Relaxed crystal structures

Be3Al2Th3O12 (Ia-3d), relaxed in r2SCAN:
{"group": "Ia-3d", "cell": {"a": 12.012}, "sites": [["Th", "24c", 0.125, 0, 0.25], ["Al", "16a", 0, 0, 0], ["Be", "24d", 0.375, 0, 0.25], ["O", "96h", 0.035, 0.0481, 0.6505]]}

Sr3Al2Si3O12 (Ia-3d), relaxed in r2SCAN0:
{"group": "Ia-3d", "cell": {"a": 12.09}, "sites": [["Sr", "24c", 0.125, 0, 0.25], ["Al", "16a", 0, 0, 0], ["Si", "24d", 0.375, 0, 0.25], ["O", "96h", 0.0421, 0.0408, 0.65]]}

Na3Al3Te2O12 (Ia-3d), relaxed in r2SCAN:
{"group": "Ia-3d", "cell": {"a": 12.202}, "sites": [["Na", "24c", 0.125, 0, 0.25], ["Te", "16a", 0, 0, 0], ["Al", "24d", 0.375, 0, 0.25], ["O", "96h", 0.033, 0.0438, 0.6471]]}

Na3Al3W2O12 (Ia-3d), relaxed in r2SCAN:
{"group": "Ia-3d", "cell": {"a": 12.233}, "sites": [["Na", "24c", 0.125, 0, 0.25], ["W", "16a", 0, 0, 0], ["Al", "24d", 0.375, 0, 0.25], ["O", "96h", 0.035, 0.0436, 0.6462]]}

Lu3Al2B3O12 (Ia-3d), relaxed in r2SCAN:
{"group": "Ia-3d", "cell": {"a": 11.288}, "sites": [["Lu", "24c", 0.125, 0, 0.25], ["Al", "16a", 0, 0, 0], ["B", "24d", 0.375, 0, 0.25], ["O", "96h", 0.041, 0.0482, 0.6565]]}
